Relaxed structures from a DFT study of these cases:
- an O vacancy with added 2 H near the interface of amorphous Al2O3 on amorphous InGaZnO4
- an O vacancy near the interface of amorphous Al2O3 on amorphous InGaZnO4

They can include metastable forms and reference structures, such as a clean host or a free molecule. Learned potentials proposed many of the starting structures, and made any amorphous part.

A periodic cell (Al52Ga20H2In20O157Zn20, charge +2), relaxed in r2SCAN:
271
Lattice="11 0 0 0 11 0 0 0 25.6374" pbc="T T T"
O 0.192 10.004 0.204
O 7.548 9.439 0.337
In 2.444 3.92 0.378
Zn 6.89 0.256 0.553
Zn 3.593 0.619 0.672
Ga 7.917 3.726 0.661
In 10.746 6.107 1.091
O 1.053 7.803 1.129
O 6.114 3.129 1.187
O 8.767 5.326 1.228
In 3.063 7.687 1.22
In 9.411 9.103 1.196
O 3.757 5.579 1.303
O 3.123 2.32 1.586
Zn 10.901 2.936 1.616
Ga 5.744 6.734 1.644
O 3.262 9.837 1.555
O 9.03 2.65 1.705
O 0.415 0.997 1.751
Zn 1.409 10.105 1.78
O 5.662 0.271 2.141
O 0.879 4.522 2.147
H 3.627 5.366 2.247
Ga 5.926 2.018 2.575
O 9.707 7.498 2.661
O 8.907 10.544 2.658
O 4.479 7.693 2.805
Ga 10.46 0.341 3.213
O 6.472 5.911 3.154
Zn 8.558 5.851 3.161
Ga 2.974 2.068 3.395
In 4.449 9.922 3.353
O 0.531 9.77 3.526
Zn 8.874 2.82 3.631
O 1.386 6.808 3.632
O 7.228 1.894 3.874
O 4.734 2.674 3.861
Ga 1.439 4.929 3.891
O 3.019 0.358 4.008
Ga 10.979 7.973 3.951
Zn 5.271 4.645 4.116
O 6.247 9.372 4.242
O 1.754 3.042 4.311
O 9.416 4.499 4.334
O 3.396 5.154 4.336
Zn 3.201 7.085 4.353
In 7.668 10.861 4.418
O 10.162 1.482 4.598
In 6.3 7.429 4.751
O 3.293 8.844 5.048
Zn 1.833 10.147 4.995
O 8.148 6.847 5.31
Ga 5.781 2.297 5.533
Zn 0.162 2.954 5.594
O 6.369 4.076 5.609
O 0.984 4.935 5.774
O 10.86 8.057 5.754
O 9.012 10.113 5.815
O 6.602 0.761 6.03
In 2.858 3.958 6.234
In 8.518 4.874 6.159
O 5.012 6.73 6.189
O 4.146 2.237 6.51
O 1.067 10.696 6.704
Zn 0.477 6.493 6.761
In 8.945 8.219 6.811
In 10.005 0.581 6.909
O 9.691 2.75 7.04
In 3.951 8.294 7.036
Zn 2.766 0.88 7.105
O 1.481 2.535 7.111
O 4.216 10.357 7.394
Zn 5.709 5.327 7.487
O 9.677 6.185 7.522
O 1.916 7.643 7.611
O 7.075 8.739 7.805
In 6.441 10.792 7.824
O 3.997 4.452 7.908
O 7.487 4.511 7.932
Ga 0.949 9.236 7.864
O 8.45 0.436 8.384
Ga 4.379 2.708 8.512
O 10.239 8.92 8.495
O 6.048 1.905 8.615
In 8.058 2.59 8.595
In 0.283 3.123 8.751
O 10.931 1.032 9.129
O 3.314 1.183 9.086
Zn 8.686 5.525 9.138
O 4.242 8.31 9.148
O 5.899 6.094 9.335
Ga 3.893 10.202 9.304
O 1.979 9.746 9.369
Zn 2.293 7.576 9.639
O 9.519 3.808 9.699
In 6.353 8.12 9.699
O 5.699 10.428 9.905
Zn 1.591 0.563 9.967
O 1.691 3.917 10.017
Ga 10.039 7.941 10.105
O 8.359 7.095 10.243
In 9.399 0.215 10.357
O 4.526 3.409 10.361
Ga 4.723 5.266 10.442
O 0.52 6.934 10.401
Zn 6.005 1.393 10.566
O 7.929 1.738 10.646
O 3.207 6.36 10.818
Ga 2.872 2.996 11.178
O 9.748 9.377 11.256
O 2.122 1.385 11.588
In 1.214 5.324 11.642
In 9.171 2.999 11.743
O 3.415 9.351 11.795
Zn 7.532 6.363 12.016
Ga 4.234 7.5 11.998
O 5.922 8.451 11.982
O 5.437 5.911 12.096
O 10.121 0.996 12.26
O 5.173 1.227 12.266
O 0.004 3.628 12.319
Zn 5.044 10.319 12.341
O 8.134 4.634 12.455
O 2.818 4.162 12.577
Ga 0.857 1.254 12.895
Ga 9.793 8.973 13.065
O 8.307 7.798 13.249
Ga 2.272 9.124 13.264
O 0.518 8.289 13.392
Zn 4.346 4.831 13.456
O 3.211 7.369 13.492
O 0.52 5.615 13.641
Ga 5.971 1.987 13.694
O 7.849 2.169 13.733
Ga 6.684 8.456 13.809
O 1.475 10.758 13.803
O 5.889 3.79 14.01
Al 0.013 3.989 14.113
Al 7.718 4.09 14.081
O 6.244 10.211 14.075
O 0.609 2.282 14.377
O 9.486 10.036 14.533
Al 0.602 7.003 14.629
In 9.319 1.133 14.862
O 9.37 3.824 14.888
O 7.411 5.61 15.046
O 3.043 9.251 15.08
O 5.683 7.623 15.227
O 4.082 5.693 15.314
Al 3.586 7.522 15.304
O 5.324 1.458 15.385
O 10.161 7.283 15.593
Al 1.854 10.457 15.554
O 3.005 3.368 15.748
O 1.928 6.773 15.723
Al 6.167 10.933 15.69
Al 5.772 5.725 15.834
O 0.64 4.237 15.974
Al 2.412 5.036 16.032
Al 8.609 6.518 16.036
Al 9.763 9.027 16.011
Al 1.325 2.491 16.074
O 7.815 0.312 16.247
O 2.172 0.98 16.281
O 8.124 8.284 16.306
O 0.397 9.71 16.338
Al 4.544 2.765 16.38
O 10.456 1.888 16.582
Al 9.734 3.591 16.707
O 5.677 4.123 16.771
O 5.481 9.761 16.801
Al 6.464 8.233 16.928
O 8.011 2.837 17.243
O 8.889 5.18 17.202
O 3.901 7.667 17.263
O 6.61 6.403 17.374
Al 7.218 4.36 17.616
O 2.669 10.173 17.724
Al 7.847 1.179 17.792
O 2.455 5.204 17.805
Al 4.12 9.312 17.825
O 4.213 1.936 17.894
O 1.485 2.587 18.036
Al 0.917 9.599 18.049
Al 2.562 1.044 18.12
Al 2.653 6.877 18.284
O 10.276 3.543 18.517
O 1.296 7.954 18.516
O 6.416 0.562 18.635
Al 10.823 1.801 18.64
O 10.122 9.112 18.552
Al 1.135 4.302 18.66
O 6.711 8.515 18.703
O 0.801 0.212 18.829
O 9.249 0.848 18.8
O 0.101 5.746 18.965
Al 7.162 6.806 19.147
Al 9.423 5.057 19.244
O 7.419 4.733 19.336
O 8.898 6.833 19.346
Al 10.646 7.456 19.277
Al 5.027 1.535 19.435
O 4.5 9.341 19.621
Al 6.323 9.987 19.745
Al 9.418 10.314 19.654
O 3.248 0.904 19.878
O 3.383 6.766 19.903
O 1.94 4.21 20.305
O 5.871 6.391 20.306
O 5.847 2.816 20.449
O 0.417 1.93 20.457
O 7.918 10.176 20.497
Al 0.939 0.197 20.707
Al 6.077 4.632 20.734
Al 4.776 7.768 20.702
O 5.47 0.345 20.843
O 2.047 9.727 20.871
Al 3.711 10.496 20.91
O 9.713 4.693 20.99
Al 2.896 5.512 21.037
O 0.03 7.501 21.009
O 10.396 10.381 21.075
Al 1.327 3 21.453
O 6.13 8.735 21.473
O 4.336 4.678 21.711
Al 6.469 1.598 21.802
Al 0.006 5.793 21.842
Al 1.584 8.162 21.77
O 1.778 6.319 22.129
O 3.612 8.097 22.076
Al 7.513 9.595 22.107
O 8.137 2.216 22.155
O 7.137 4.865 22.213
Al 8.718 3.983 22.252
O 0.98 0.441 22.529
O 2.704 2.395 22.479
O 0.592 4.066 22.603
O 3.81 10.821 22.766
Al 4.102 3.364 22.878
Al 10.545 10.256 22.851
O 6.843 0.017 22.986
O 8.973 9.087 22.982
O 5.545 2.401 23.105
O 9.877 6.01 23.2
Al 2.448 0.813 23.299
O 0.675 8.858 23.284
Al 6.665 5.616 23.739
Al 4.026 7.894 23.729
Al 8.707 1.763 23.829
Al 9.208 7.494 23.754
Al 5.273 10.739 23.759
O 9.33 3.478 23.913
O 4.957 6.312 24
O 9.98 0.555 24.128
Al 10.989 4.038 24.221
O 7.479 7.126 24.19
H 4.44 5.539 24.337
O 5.282 9.013 24.384
O 4.056 3.711 24.636
O 2.676 7.991 24.817
O 6.798 4.316 24.852
O 2.117 0.627 24.986
Al 5.796 2.705 24.957
Al 0.845 8.442 25.02
O 5.132 0.848 25.14
O 7.53 1.819 25.141
O 0.911 5.207 25.192
O 0.498 2.67 25.321
O 10.072 7.734 25.28
Al 6.571 8.182 25.297
Al 0.372 0.823 25.421

A periodic cell (Al52Ga20H2In20O157Zn20, charge +2), relaxed in r2SCAN:
271
Lattice="11 0 0 0 11 0 0 0 25.6374" pbc="T T T"
O 0.169 10.02 0.174
In 2.475 3.919 0.339
O 7.443 9.281 0.278
H 8.422 5.959 0.398
Zn 6.815 0.116 0.528
Ga 7.898 3.537 0.545
Zn 3.542 0.645 0.649
O 8.81 5.312 1.014
In 3.243 7.759 1.078
O 1.208 7.901 1.144
In 9.335 9.114 1.094
O 6.1 3.085 1.182
In 10.955 6.188 1.198
O 3.726 5.578 1.322
O 3.086 2.319 1.6
Zn 10.937 2.937 1.572
Ga 5.723 6.657 1.617
O 3.278 9.886 1.562
O 0.389 1.001 1.716
O 9.057 2.762 1.73
Zn 1.387 10.016 1.76
O 5.75 0.219 2.219
O 0.845 4.517 2.198
H 3.527 5.411 2.263
Ga 5.94 1.993 2.579
O 9.711 7.473 2.601
O 8.879 10.521 2.604
O 4.498 7.692 2.824
O 6.489 5.875 3.134
Ga 10.428 0.34 3.16
Zn 8.541 5.978 3.297
Ga 2.966 2.068 3.405
In 4.43 9.929 3.375
O 0.498 9.775 3.516
Zn 8.883 2.849 3.649
O 1.284 6.778 3.615
O 7.248 1.915 3.873
O 4.735 2.664 3.854
Ga 1.399 4.91 3.937
O 3.013 0.367 4.045
Ga 10.934 7.999 3.951
Zn 5.237 4.635 4.093
O 1.755 3.037 4.343
O 9.408 4.549 4.317
O 3.365 5.173 4.337
Zn 3.118 7.102 4.259
O 6.178 9.386 4.361
In 7.622 10.863 4.371
O 10.16 1.478 4.561
In 6.215 7.411 4.718
O 3.224 8.826 5.03
Zn 1.795 10.164 4.989
O 8.1 6.856 5.251
Ga 5.774 2.313 5.537
Zn 0.179 2.903 5.612
O 6.353 4.095 5.591
O 10.805 8.05 5.745
O 0.966 4.927 5.813
O 8.975 10.107 5.764
O 6.613 0.789 6.025
In 8.486 4.867 6.152
O 4.995 6.721 6.21
In 2.853 3.975 6.259
O 4.143 2.253 6.515
O 1.028 10.699 6.698
Zn 0.433 6.499 6.766
In 8.898 8.226 6.79
In 9.962 0.566 6.871
O 9.678 2.74 7.015
In 3.905 8.286 7.009
Zn 2.761 0.881 7.094
O 1.486 2.529 7.127
O 4.186 10.352 7.367
Zn 5.693 5.337 7.497
O 9.617 6.195 7.5
O 1.874 7.649 7.604
O 7.057 8.735 7.797
In 6.42 10.784 7.794
O 3.989 4.454 7.934
O 7.462 4.491 7.926
Ga 0.92 9.248 7.872
O 8.438 0.424 8.365
Ga 4.372 2.702 8.523
O 10.208 8.917 8.484
O 6.036 1.891 8.617
In 8.047 2.574 8.586
In 0.271 3.11 8.756
O 10.923 1.026 9.129
O 3.309 1.171 9.082
Zn 8.65 5.518 9.132
O 4.217 8.303 9.122
O 5.897 6.092 9.345
Ga 3.877 10.195 9.283
O 1.961 9.746 9.367
Zn 2.278 7.572 9.628
O 9.502 3.802 9.684
In 6.33 8.125 9.691
O 5.689 10.407 9.875
Zn 1.585 0.566 9.968
O 1.681 3.909 10.017
Ga 10.02 7.931 10.092
O 8.341 7.09 10.236
In 9.395 0.202 10.343
O 4.516 3.404 10.37
Ga 4.709 5.261 10.441
O 0.502 6.923 10.381
Zn 6.004 1.358 10.559
O 7.925 1.721 10.635
O 3.194 6.359 10.812
Ga 2.862 2.995 11.186
O 9.739 9.367 11.245
O 2.121 1.38 11.592
In 1.198 5.32 11.633
In 9.158 2.987 11.738
O 3.403 9.347 11.792
Zn 7.52 6.359 12.009
Ga 4.223 7.496 11.995
O 5.908 8.45 11.978
O 5.424 5.908 12.095
O 10.117 0.984 12.247
O 5.172 1.216 12.259
O 10.993 3.619 12.311
O 8.127 4.63 12.447
Zn 5.02 10.313 12.359
O 2.804 4.165 12.58
Ga 0.848 1.242 12.892
Ga 9.785 8.971 13.054
O 8.298 7.798 13.24
Ga 2.263 9.121 13.263
O 0.51 8.285 13.381
Zn 4.338 4.828 13.457
O 3.202 7.364 13.489
O 0.5 5.612 13.626
Ga 5.971 1.983 13.684
O 7.848 2.166 13.719
Ga 6.676 8.453 13.803
O 1.469 10.753 13.808
O 5.885 3.785 14.004
Al 0.002 3.984 14.105
Al 7.713 4.09 14.075
O 6.236 10.208 14.073
O 0.589 2.272 14.374
O 9.485 10.039 14.521
Al 0.596 6.998 14.616
In 9.322 1.139 14.858
O 9.362 3.818 14.885
O 7.408 5.611 15.04
O 3.041 9.248 15.076
O 5.682 7.622 15.226
O 4.081 5.692 15.313
Al 3.58 7.519 15.302
O 5.323 1.458 15.376
O 10.156 7.281 15.579
Al 1.853 10.451 15.561
O 3.002 3.368 15.739
O 1.921 6.768 15.71
Al 6.166 10.935 15.687
Al 5.771 5.727 15.834
O 0.636 4.236 15.958
Al 2.405 5.034 16.026
Al 8.605 6.518 16.031
Al 9.762 9.025 15.991
Al 1.319 2.491 16.069
O 7.815 0.317 16.238
O 2.166 0.981 16.276
O 8.125 8.287 16.302
O 0.391 9.704 16.341
Al 4.544 2.768 16.371
O 10.455 1.893 16.587
Al 9.732 3.596 16.707
O 5.679 4.126 16.769
O 5.48 9.762 16.798
Al 6.466 8.236 16.925
O 8.011 2.84 17.241
O 8.892 5.184 17.197
O 3.897 7.666 17.256
O 6.615 6.405 17.371
Al 7.221 4.363 17.618
O 2.663 10.168 17.709
Al 7.848 1.182 17.786
O 2.446 5.205 17.797
Al 4.117 9.311 17.819
O 4.212 1.937 17.882
O 1.485 2.591 18.031
Al 2.56 1.044 18.112
Al 0.914 9.593 18.055
Al 2.661 6.871 18.288
O 10.274 3.549 18.521
O 1.302 7.947 18.526
O 6.418 0.565 18.628
Al 10.821 1.804 18.631
O 10.133 9.107 18.571
Al 1.144 4.3 18.671
O 6.717 8.518 18.7
O 0.8 0.214 18.822
O 9.249 0.848 18.795
O 0.111 5.738 19.005
Al 7.171 6.811 19.143
O 7.433 4.731 19.339
Al 9.424 5.057 19.261
O 8.905 6.834 19.344
Al 10.652 7.455 19.295
Al 5.023 1.536 19.425
O 4.504 9.341 19.611
Al 6.326 9.99 19.745
Al 9.417 10.316 19.651
O 3.254 0.898 19.862
O 3.413 6.746 19.89
O 1.968 4.206 20.305
O 5.888 6.394 20.303
O 0.418 1.939 20.447
O 5.842 2.825 20.437
O 7.922 10.173 20.497
Al 0.931 0.204 20.7
Al 6.086 4.641 20.743
Al 4.79 7.77 20.692
O 5.475 0.343 20.832
O 2.032 9.734 20.855
Al 3.704 10.49 20.904
O 9.7 4.72 21.02
Al 2.929 5.506 21.041
O 0.024 7.495 21.032
O 10.387 10.389 21.077
Al 1.337 2.998 21.45
O 6.141 8.74 21.473
Al 6.476 1.599 21.769
O 4.366 4.698 21.754
Al 0.056 5.771 21.832
Al 1.598 8.164 21.766
O 3.607 8.136 22.032
O 8.141 2.215 22.122
O 1.808 6.324 22.109
Al 7.53 9.592 22.111
Al 8.693 3.964 22.244
O 7.133 4.866 22.226
O 2.719 2.405 22.449
O 0.978 0.449 22.517
O 0.614 4.062 22.602
O 3.806 10.863 22.743
Al 10.549 10.257 22.845
Al 4.113 3.361 22.895
O 6.887 0.047 22.969
O 8.98 9.04 22.994
O 5.539 2.345 23.093
Al 2.443 0.84 23.281
O 10.062 5.959 23.303
O 0.667 8.858 23.273
Al 4.099 7.962 23.673
Al 5.284 10.835 23.722
Al 8.691 1.743 23.798
Al 6.613 5.616 23.758
Al 9.325 7.456 23.773
O 9.302 3.478 23.907
O 9.969 0.549 24.104
O 5.247 6.69 24.09
Al 10.942 4.172 24.201
O 7.694 6.962 24.32
O 5.273 9.166 24.357
O 4.041 3.529 24.664
O 2.71 8.073 24.74
O 6.756 4.266 24.836
O 2.096 0.647 24.964
Al 5.721 2.681 24.97
Al 0.901 8.486 25.01
Al 6.449 8.019 25.084
O 5.137 0.853 25.178
O 7.553 1.783 25.162
O 0.961 5.233 25.239
O 0.467 2.714 25.285
O 10.174 7.708 25.321
Al 0.357 0.854 25.399

A periodic cell (Al52Ga20H2In20O157Zn20, charge +2), relaxed in r2SCAN:
271
Lattice="11 0 0 0 11 0 0 0 25.6374" pbc="T T T"
O 0.114 9.946 0.181
O 7.43 9.287 0.255
H 8.384 5.971 0.376
Zn 6.833 0.127 0.513
Ga 8.008 3.546 0.46
In 2.683 4.132 0.497
Zn 3.483 0.698 0.656
O 8.784 5.323 0.985
O 1.121 7.846 1.146
In 9.318 9.045 1.1
O 6.172 3.132 1.21
In 10.902 6.105 1.156
In 3.132 7.617 1.187
O 3.869 5.666 1.312
O 3.323 9.815 1.462
O 3.091 2.356 1.601
Zn 0.097 2.857 1.592
Ga 5.602 6.529 1.585
O 0.438 0.904 1.73
O 9.178 2.775 1.652
Zn 1.425 9.991 1.745
O 5.726 0.238 2.163
O 0.919 4.507 2.177
Ga 5.976 1.996 2.575
O 9.711 7.422 2.584
O 8.886 10.476 2.605
O 4.532 7.714 2.899
O 6.464 5.828 3.108
Ga 10.443 0.277 3.171
Zn 8.489 5.962 3.275
In 4.45 9.909 3.329
Ga 2.987 2.054 3.411
O 0.524 9.72 3.498
Zn 8.934 2.833 3.565
O 1.345 6.76 3.612
O 7.301 1.898 3.831
O 2.992 0.321 3.947
O 4.755 2.631 3.855
Ga 1.475 4.894 3.931
Ga 10.961 7.945 3.921
Zn 5.19 4.63 4.045
O 1.753 3.008 4.322
O 9.371 4.537 4.285
Zn 3.165 7.072 4.296
O 6.179 9.441 4.395
In 7.652 10.88 4.396
O 10.173 1.46 4.531
O 3.364 5.144 4.504
In 6.183 7.429 4.626
O 3.227 8.823 5.046
Zn 1.805 10.144 4.979
O 8.066 6.872 5.21
Ga 5.767 2.334 5.556
Zn 0.176 2.89 5.599
O 6.324 4.111 5.571
O 10.799 8.02 5.713
O 0.927 4.888 5.797
O 8.997 10.108 5.779
O 6.676 0.853 6.053
In 8.438 4.883 6.101
O 5.044 6.758 6.206
In 2.84 3.986 6.31
O 4.141 2.253 6.531
Zn 0.419 6.475 6.736
O 1.043 10.685 6.696
In 8.89 8.212 6.759
In 9.979 0.543 6.907
O 9.705 2.694 7.033
In 3.928 8.294 7.001
Zn 2.764 0.875 7.112
O 1.49 2.513 7.134
O 4.214 10.362 7.374
Zn 5.696 5.345 7.464
O 9.589 6.192 7.465
O 1.881 7.621 7.589
O 7.075 8.751 7.801
In 6.431 10.79 7.793
O 7.462 4.472 7.896
Ga 0.931 9.221 7.855
O 4.005 4.456 7.972
O 8.445 0.412 8.397
Ga 4.381 2.695 8.535
O 10.218 8.902 8.465
O 6.044 1.887 8.631
In 8.056 2.566 8.57
In 0.266 3.099 8.754
O 3.317 1.164 9.095
Zn 8.633 5.522 9.099
O 4.229 8.296 9.117
O 10.924 1.022 9.175
O 5.921 6.085 9.331
Ga 3.891 10.187 9.286
O 1.974 9.731 9.351
Zn 2.283 7.555 9.606
O 9.497 3.813 9.676
In 6.343 8.123 9.676
O 5.694 10.405 9.895
Zn 1.597 0.54 9.971
O 1.679 3.91 10.01
Ga 10.026 7.937 10.081
O 8.35 7.091 10.228
In 9.386 0.21 10.38
O 4.522 3.398 10.383
Ga 4.713 5.259 10.408
O 0.505 6.926 10.381
Zn 6.008 1.368 10.566
O 7.93 1.734 10.648
O 3.199 6.354 10.8
Ga 2.86 2.997 11.18
O 9.757 9.369 11.253
O 2.112 1.385 11.587
In 1.2 5.323 11.624
In 9.156 3.018 11.725
O 3.411 9.343 11.782
Zn 7.516 6.366 11.989
Ga 4.228 7.491 11.981
O 5.918 8.444 11.976
O 5.423 5.906 12.075
O 10.086 0.992 12.331
O 5.166 1.219 12.26
O 10.998 3.612 12.307
Zn 5.039 10.311 12.326
O 8.124 4.644 12.45
O 2.796 4.165 12.579
Ga 0.849 1.26 12.889
Ga 9.795 8.96 13.063
O 8.305 7.793 13.241
Ga 2.274 9.118 13.252
Zn 4.333 4.841 13.439
O 0.525 8.282 13.383
O 3.215 7.369 13.486
O 0.509 5.61 13.628
Ga 5.955 2 13.68
O 7.827 2.183 13.724
Ga 6.682 8.455 13.792
O 1.477 10.757 13.785
O 5.874 3.802 14.011
Al 0.017 3.984 14.1
Al 7.712 4.092 14.073
O 6.237 10.206 14.067
O 0.633 2.29 14.376
O 9.504 10.023 14.536
Al 0.606 6.996 14.618
In 9.326 1.128 14.798
O 9.374 3.819 14.87
O 7.415 5.612 15.043
O 3.042 9.251 15.082
O 5.684 7.629 15.223
O 4.082 5.698 15.314
Al 3.581 7.522 15.301
O 5.316 1.464 15.374
Al 1.85 10.463 15.525
O 10.172 7.284 15.588
O 3.003 3.372 15.746
O 1.928 6.768 15.716
Al 6.161 10.94 15.673
Al 5.774 5.73 15.822
O 0.636 4.234 15.979
Al 2.412 5.039 16.04
Al 8.618 6.524 16.021
Al 9.783 9.026 16.019
Al 1.332 2.487 16.073
O 7.815 0.324 16.21
O 2.177 0.968 16.285
O 8.133 8.288 16.299
O 0.425 9.703 16.338
Al 4.551 2.782 16.363
O 10.448 1.876 16.571
Al 9.749 3.597 16.687
O 5.684 4.136 16.765
O 5.483 9.775 16.807
Al 6.468 8.238 16.902
O 8.02 2.86 17.227
O 8.9 5.189 17.189
O 3.906 7.662 17.281
O 6.612 6.417 17.365
Al 7.226 4.382 17.602
Al 7.877 1.201 17.739
O 2.467 5.2 17.817
Al 4.136 9.299 17.845
O 2.702 10.184 17.778
O 4.219 1.968 17.881
O 1.489 2.584 18.034
Al 0.948 9.601 18.05
Al 2.577 1.052 18.118
Al 2.679 6.864 18.322
O 10.278 3.538 18.501
O 1.324 7.955 18.529
O 10.134 9.104 18.522
O 6.43 0.62 18.59
Al 10.813 1.792 18.621
Al 1.138 4.296 18.661
O 6.714 8.545 18.68
O 0.798 0.213 18.822
O 9.229 0.821 18.799
O 0.108 5.745 18.936
Al 7.174 6.831 19.125
Al 9.425 5.061 19.221
O 7.426 4.768 19.321
O 8.909 6.85 19.321
Al 10.661 7.452 19.254
Al 5.03 1.586 19.422
Al 6.336 10.085 19.622
Al 9.38 10.267 19.634
O 4.558 9.35 19.667
O 3.3 0.934 19.867
O 3.406 6.747 19.944
O 1.92 4.211 20.333
O 5.898 6.438 20.307
O 0.397 1.924 20.44
O 5.882 2.873 20.422
O 7.874 10.056 20.483
Al 0.879 0.189 20.699
Al 6.137 4.689 20.742
O 5.549 0.381 20.82
Al 4.799 7.783 20.787
O 2.026 9.759 20.848
O 9.728 4.698 20.948
Al 3.696 10.516 20.893
O 0.043 7.494 20.989
Al 2.906 5.495 21.078
O 10.342 10.362 21.063
Al 1.272 2.996 21.462
Al 6.59 1.693 21.686
O 4.359 4.678 21.784
Al 0.007 5.779 21.796
Al 1.583 8.163 21.761
O 6.054 8.651 21.797
O 1.752 6.285 22.145
O 3.521 8.134 22.062
Al 7.477 9.574 22.14
O 8.173 2.377 22.183
O 7.134 4.939 22.242
Al 8.81 4.219 22.397
O 0.918 0.438 22.512
O 2.647 2.414 22.501
O 0.484 4.015 22.626
O 3.793 10.899 22.714
Al 10.496 10.224 22.841
Al 4.09 3.324 22.904
O 6.967 0.103 22.953
O 5.46 2.166 23.039
O 8.949 9.032 22.991
O 9.755 5.933 23.082
Al 2.38 0.807 23.282
O 0.648 8.845 23.258
Al 5.305 0.293 23.551
Al 4.019 7.987 23.697
Al 8.684 1.754 23.801
Al 6.561 5.659 23.764
Al 9.229 7.439 23.751
O 9.928 0.517 24.102
O 9.309 3.497 24.096
O 5.235 6.793 24.095
Al 0.06 3.903 24.301
O 7.649 6.954 24.406
O 5.101 9.284 24.565
O 4.083 3.53 24.663
O 6.732 4.27 24.797
O 2.665 8.044 24.788
O 2.078 0.482 24.953
Al 0.867 8.442 25
Al 5.727 2.735 25.073
O 5.106 0.914 25.202
O 7.52 1.786 25.15
O 0.966 5.122 25.229
Al 6.406 7.968 25.216
O 0.513 2.532 25.301
O 10.163 7.625 25.251
H 4.584 9.624 25.323
Al 0.334 0.74 25.409
